Relaxed structures: Sr2MgSb2

Films of Sr2MgSb2 with (100) faces were cut to different thicknesses. Each has the bulk's composition, and bare surfaces. Indices refer to the conventional cell of the ordered crystal (Cmc21). The in-plane lattice was held at the bulk's, and all atoms relaxed.

The (100) surface of Sr2MgSb2 (Cmc21), 4.7 Å film, relaxed in HSE06:
20
Lattice="8.0344 0 0 0 17.8507 0 0 0 15.3736" pbc="T T F"
Sb 5.745 1.245 6.409
Mg 2.886 1.294 6.384
Sb 1.727 16.606 6.409
Mg 6.903 16.557 6.384
Sb 6.298 6.343 6.472
Sb 2.281 11.508 6.472
Sr 3.969 8.462 6.654
Sr 7.986 9.389 6.654
Sr 1.046 5.074 7.338
Sr 5.063 12.776 7.338
Sr 5.063 3.851 8.036
Sr 1.046 14 8.036
Sr 7.986 0.464 8.72
Sr 3.969 17.387 8.72
Sb 2.281 2.583 8.902
Sb 6.298 15.268 8.902
Mg 6.903 7.632 8.989
Sb 1.727 7.68 8.965
Mg 2.886 10.219 8.989
Sb 5.745 10.17 8.965

The (100) surface of Sr2MgSb2 (Cmc21), 4.7 Å film, relaxed in PBEsol:
20
Lattice="7.8637 0 0 0 17.691 0 0 0 15.3736" pbc="T T F"
Mg 2.799 1.312 6.449
Sb 6.129 6.246 6.419
Sb 2.197 11.445 6.419
Mg 6.731 16.379 6.449
Sb 5.652 1.265 6.489
Sb 1.721 16.426 6.489
Sr 3.873 8.41 6.586
Sr 7.805 9.281 6.586
Sr 1.066 5.01 7.225
Sr 4.998 12.681 7.225
Sr 4.998 3.836 8.149
Sr 1.066 13.855 8.149
Sr 7.805 0.435 8.788
Sr 3.873 17.256 8.788
Mg 6.731 7.533 8.924
Sb 1.721 7.58 8.885
Sb 5.652 10.111 8.885
Mg 2.799 10.158 8.924
Sb 2.197 2.599 8.955
Sb 6.129 15.092 8.955

The (100) surface of Sr2MgSb2 (Cmc21), 4.7 Å film, relaxed in r2SCAN:
20
Lattice="8.0332 0 0 0 17.8835 0 0 0 15.3736" pbc="T T F"
Sb 5.744 1.245 6.437
Mg 2.889 1.293 6.4
Sb 1.727 16.638 6.437
Mg 6.905 16.59 6.4
Sb 6.288 6.346 6.465
Sb 2.271 11.538 6.465
Sr 3.963 8.477 6.624
Sr 7.98 9.407 6.624
Sr 1.057 5.079 7.309
Sr 5.074 12.804 7.309
Sr 5.074 3.862 8.065
Sr 1.057 14.021 8.065
Sr 7.98 0.465 8.749
Sr 3.963 17.418 8.749
Sb 2.271 2.596 8.909
Sb 1.727 7.696 8.936
Sb 5.744 10.187 8.936
Sb 6.288 15.288 8.909
Mg 6.905 7.649 8.974
Mg 2.889 10.235 8.974

The (100) surface of Sr2MgSb2 (Cmc21), 7.1 Å film, relaxed in HSE06:
30
Lattice="8.0344 0 0 0 17.8507 0 0 0 17.7472" pbc="T T F"
Sb 6.074 6.332 6.258
Sb 2.057 11.519 6.258
Mg 3.218 1.15 6.394
Mg 7.235 16.7 6.394
Sb 5.996 1.354 6.451
Sb 1.978 16.497 6.451
Sr 3.799 8.558 6.621
Sr 7.816 9.293 6.621
Sr 0.833 4.876 6.781
Sr 4.851 12.974 6.781
Sr 0.228 0.57 8.874
Sb 2.323 2.898 8.874
Sr 5.386 3.664 8.874
Mg 6.504 7.188 8.874
Sb 1.53 7.54 8.874
Sb 5.547 10.311 8.874
Mg 2.487 10.663 8.874
Sr 1.369 14.187 8.874
Sb 6.341 14.953 8.874
Sr 4.245 17.28 8.874
Sr 0.833 4.876 10.967
Sr 4.851 12.974 10.967
Sr 3.799 8.558 11.126
Sr 7.816 9.293 11.126
Sb 5.996 1.354 11.296
Sb 1.978 16.497 11.296
Mg 3.218 1.15 11.353
Mg 7.235 16.7 11.353
Sb 6.074 6.332 11.489
Sb 2.057 11.519 11.489

The (100) surface of Sr2MgSb2 (Cmc21), 7.1 Å film, relaxed in PBEsol:
30
Lattice="7.8637 0 0 0 17.691 0 0 0 17.7472" pbc="T T F"
Sb 5.893 6.24 6.271
Sb 1.961 11.451 6.271
Mg 3.16 1.174 6.39
Mg 7.092 16.517 6.39
Sb 5.943 1.385 6.467
Sb 2.011 16.306 6.467
Sr 3.674 8.497 6.615
Sr 7.606 9.194 6.615
Sr 0.824 4.809 6.788
Sr 4.756 12.882 6.788
Sr 0.253 0.516 8.874
Sb 2.295 2.856 8.874
Sr 5.318 3.653 8.874
Mg 6.303 7.136 8.874
Sb 1.468 7.469 8.874
Sb 5.4 10.222 8.874
Mg 2.372 10.555 8.874
Sr 1.386 14.038 8.874
Sb 6.227 14.835 8.874
Sr 4.185 17.175 8.874
Sr 0.824 4.809 10.959
Sr 4.756 12.882 10.959
Sr 3.674 8.497 11.132
Sr 7.606 9.194 11.132
Sb 5.943 1.385 11.28
Sb 2.011 16.306 11.28
Mg 3.16 1.174 11.358
Mg 7.092 16.517 11.358
Sb 5.893 6.24 11.476
Sb 1.961 11.451 11.476

The (100) surface of Sr2MgSb2 (Cmc21), 7.1 Å film, relaxed in r2SCAN:
30
Lattice="8.0332 0 0 0 17.8835 0 0 0 17.7472" pbc="T T F"
Sb 6.054 6.332 6.268
Sb 2.038 11.552 6.268
Mg 3.233 1.163 6.392
Mg 7.25 16.721 6.392
Sb 6.012 1.348 6.458
Sb 1.996 16.536 6.458
Sr 3.78 8.572 6.618
Sr 7.797 9.311 6.618
Sr 0.833 4.875 6.769
Sr 4.849 13.008 6.769
Sr 0.24 0.571 8.874
Sb 2.33 2.905 8.874
Sr 5.393 3.671 8.874
Mg 6.5 7.2 8.874
Sb 1.514 7.557 8.874
Sb 5.531 10.327 8.874
Mg 2.483 10.683 8.874
Sr 1.377 14.212 8.874
Sb 6.346 14.979 8.874
Sr 4.257 17.312 8.874
Sr 0.833 4.875 10.978
Sr 4.849 13.008 10.978
Sr 3.78 8.572 11.129
Sr 7.797 9.311 11.129
Sb 6.012 1.348 11.289
Sb 1.996 16.536 11.289
Mg 3.233 1.163 11.355
Mg 7.25 16.721 11.355
Sb 6.054 6.332 11.479
Sb 2.038 11.552 11.479

The (100) surface of Sr2MgSb2 (Cmc21), 9.5 Å film, relaxed in HSE06:
40
Lattice="8.0344 0 0 0 17.8507 0 0 0 20.1208" pbc="T T F"
Sb 6.164 6.271 6.275
Sb 2.147 11.58 6.275
Mg 2.995 1.234 6.541
Sr 3.93 8.556 6.538
Sr 7.947 9.295 6.538
Mg 7.013 16.617 6.541
Sb 5.77 1.245 6.587
Sb 1.753 16.606 6.587
Sr 1.043 5.145 6.865
Sr 5.06 12.705 6.865
Sr 5.359 3.763 8.668
Sr 1.341 14.088 8.668
Sb 2.179 2.977 8.849
Mg 6.727 7.273 8.838
Sb 1.681 7.702 8.8
Sb 5.699 10.149 8.8
Mg 2.71 10.578 8.838
Sb 6.196 14.873 8.849
Sr 0.02 0.605 8.941
Sr 4.037 17.246 8.941
Sr 4.037 8.32 11.18
Sr 0.02 9.53 11.18
Sb 5.699 1.223 11.321
Mg 2.71 1.653 11.282
Sb 6.196 5.948 11.271
Sb 2.179 11.903 11.271
Mg 6.727 16.198 11.282
Sb 1.681 16.627 11.321
Sr 1.341 5.163 11.452
Sr 5.359 12.688 11.452
Sr 5.06 3.78 13.255
Sr 1.043 14.071 13.255
Sb 1.753 7.68 13.534
Sb 5.77 10.17 13.534
Sr 7.947 0.369 13.582
Mg 7.013 7.692 13.58
Mg 2.995 10.159 13.58
Sr 3.93 17.481 13.582
Sb 2.147 2.655 13.846
Sb 6.164 15.196 13.846

The (100) surface of Sr2MgSb2 (Cmc21), 9.5 Å film, relaxed in PBEsol:
40
Lattice="7.8637 0 0 0 17.691 0 0 0 20.1208" pbc="T T F"
Sb 6 6.183 6.287
Sb 2.069 11.508 6.287
Mg 2.904 1.259 6.539
Sr 3.834 8.501 6.549
Sr 7.766 9.19 6.549
Mg 6.836 16.432 6.539
Sb 5.682 1.268 6.596
Sb 1.75 16.423 6.596
Sr 1.066 5.111 6.854
Sr 4.998 12.58 6.854
Sr 5.279 3.725 8.702
Sr 1.347 13.966 8.702
Mg 6.557 7.197 8.838
Sb 1.656 7.62 8.815
Sb 5.588 10.071 8.815
Mg 2.626 10.494 8.838
Sr 0.019 0.556 8.938
Sb 2.109 2.959 8.856
Sb 6.041 14.732 8.856
Sr 3.951 17.135 8.938
Sr 3.951 8.289 11.182
Sr 0.019 9.402 11.182
Sb 5.588 1.225 11.306
Mg 2.626 1.649 11.283
Sb 6.041 5.887 11.264
Sb 2.109 11.804 11.264
Mg 6.557 16.042 11.283
Sb 1.656 16.466 11.306
Sr 1.347 5.12 11.419
Sr 5.279 12.571 11.419
Sr 4.998 3.734 13.267
Sr 1.066 13.957 13.267
Sb 1.75 7.577 13.524
Sb 5.682 10.114 13.524
Sr 7.766 0.345 13.572
Mg 6.836 7.587 13.581
Mg 2.904 10.104 13.581
Sr 3.834 17.346 13.572
Sb 2.069 2.662 13.834
Sb 6 15.029 13.834

The (100) surface of Sr2MgSb2 (Cmc21), 9.5 Å film, relaxed in r2SCAN:
40
Lattice="8.0332 0 0 0 17.8835 0 0 0 20.1208" pbc="T T F"
Sb 6.157 6.271 6.284
Sb 2.14 11.613 6.284
Mg 2.99 1.245 6.544
Sr 3.927 8.571 6.531
Sr 7.944 9.312 6.531
Mg 7.007 16.638 6.544
Sb 5.764 1.236 6.591
Sb 1.748 16.648 6.591
Sr 1.063 5.158 6.849
Sr 5.079 12.726 6.849
Sr 5.361 3.765 8.664
Sr 1.344 14.119 8.664
Mg 6.732 7.282 8.839
Sb 1.68 7.72 8.795
Sb 5.697 10.163 8.795
Mg 2.715 10.602 8.839
Sr 0.017 0.61 8.943
Sb 2.172 2.987 8.852
Sb 6.189 14.896 8.852
Sr 4.034 17.273 8.943
Sr 4.034 8.331 11.178
Sr 0.017 9.552 11.178
Sb 5.697 1.221 11.325
Mg 2.715 1.66 11.282
Sb 6.189 5.955 11.268
Sb 2.172 11.929 11.268
Mg 6.732 16.223 11.282
Sb 1.68 16.662 11.325
Sr 1.344 5.177 11.457
Sr 5.361 12.707 11.457
Sr 5.079 3.784 13.272
Sr 1.063 14.1 13.272
Sb 1.748 7.706 13.529
Sb 5.764 10.178 13.529
Sr 7.944 0.37 13.589
Mg 7.007 7.697 13.577
Mg 2.99 10.187 13.577
Sr 3.927 17.513 13.589
Sb 2.14 2.671 13.837
Sb 6.157 15.213 13.837
